Relaxed surfaces of TaAgCu2S4 (P-42m)

Miller indices refer to the conventional cell with roughly a = 5.5 Å, c = 6.0 Å. A slab's termination, or an adsorbate's site, needn't be the most stable one. Unless it was free, the lattice is the bulk crystal's, which may come from another functional.

A (001) slab with CO added as an adsorbate (4 Ag, 1 C, 8 Cu, 1 O, 16 S and 4 Ta atoms), relaxed in r2SCAN with the first 17 atoms held:
34
Lattice="7.8298 0 0 0 7.8298 0 0 0 26.8698" pbc="T T F"
Ag 0 0 6.416
S 3.915 1.992 7.894
S 3.915 5.838 7.894
S 0 1.95 7.955
S 0 5.88 7.955
Ta 3.915 3.915 9.136
Cu 1.999 1.923 9.198
Cu 5.831 1.923 9.198
Cu 1.999 5.906 9.198
Cu 5.831 5.906 9.198
Ta 0 0 9.256
S 1.988 3.915 10.439
S 5.842 3.915 10.439
S 1.936 0 10.504
S 5.893 0 10.504
Ag 3.915 3.915 12.145
Ag 0 0 12.225
S 0 1.926 13.946
S 3.915 1.972 13.861
S 0 5.905 13.943
S 3.915 5.856 13.858
Ta 3.915 3.915 15.101
Ta 0 0 15.248
Cu 1.999 1.905 15.179
Cu 5.831 1.905 15.179
Cu 1.998 5.924 15.174
Cu 5.831 5.924 15.174
S 2.004 3.918 16.421
S 5.825 3.917 16.421
S 1.923 7.828 16.491
S 5.906 7.828 16.491
Ag 3.914 3.979 18.029
C 3.911 4.081 20.044
O 3.91 4.159 21.171

A (001) slab (4 Ag, 8 Cu, 16 S and 4 Ta atoms), relaxed in r2SCAN with the first 17 atoms held:
32
Lattice="7.8298 0 0 0 7.8298 0 0 0 26.8698" pbc="T T F"
Ag 0 0 6.416
S 3.915 1.992 7.894
S 3.915 5.838 7.894
S 0 1.95 7.955
S 0 5.88 7.955
Ta 3.915 3.915 9.136
Cu 1.999 1.923 9.198
Cu 5.831 1.923 9.198
Cu 1.999 5.906 9.198
Cu 5.831 5.906 9.198
Ta 0 0 9.256
S 1.988 3.915 10.439
S 5.842 3.915 10.439
S 1.936 0 10.504
S 5.893 0 10.504
Ag 3.915 3.915 12.145
Ag 0 0 12.225
S 0 1.926 13.933
S 3.915 1.978 13.864
S 0 5.904 13.931
S 3.915 5.851 13.863
Ta 3.915 3.915 15.111
Ta 0 0 15.236
Cu 1.992 1.913 15.172
Cu 5.838 1.914 15.172
Cu 1.992 5.915 15.171
Cu 5.838 5.915 15.171
S 1.965 3.916 16.411
S 5.865 3.916 16.411
S 1.923 7.829 16.478
S 5.907 7.829 16.477
Ag 3.915 3.938 17.948
